Relaxed structures from a DFT study of a free-standing 0.63 nm thick (100) film of Mo (Im-3m); 4 atomic layers, with 10.1 Cl atoms/nm² adsorbed in an ordered layer on the top face

They can include metastable forms, forms that only their symmetry keeps from distorting, and reference structures, such as a clean host or a free molecule. Many lattices were held, and may come from another functional.

A film (1 Cl and 4 Mo atoms), relaxed in PBEsol:
5
Lattice="3.1541 0 0 0 3.1541 0 0 0 19.7" pbc="T T F"
Mo 1.61 1.582 7.663
Mo 0.041 3.14 8.979
Mo 1.618 1.557 10.656
Mo 3.143 0.065 12.087
Cl 3.137 3.147 14.308

A film (1 Cl and 4 Mo atoms), relaxed in PBEsol:
5
Lattice="3.1541 0 0 0 3.1541 0 0 0 19.7" pbc="T T F"
Mo 1.859 1.578 7.517
Mo 0.282 0.048 8.847
Mo 1.856 1.638 10.475
Mo 0.279 3.095 11.947
Cl 0.279 1.555 13.77

A film (1 Cl and 4 Mo atoms), relaxed in PBEsol:
5
Lattice="3.1541 0 0 0 3.1541 0 0 0 19.7" pbc="T T F"
Mo 1.588 1.899 7.481
Mo 0.011 0.322 8.813
Mo 1.588 1.899 10.437
Mo 0.011 0.322 11.905
Cl 1.588 0.322 13.728

A film (1 Cl and 4 Mo atoms), relaxed in r2SCAN:
5
Lattice="3.1541 0 0 0 3.1541 0 0 0 19.7" pbc="T T F"
Mo 1.596 1.898 7.427
Mo 0.065 0.321 8.778
Mo 1.661 1.898 10.44
Mo 3.09 0.321 11.931
Cl 1.56 0.322 13.786
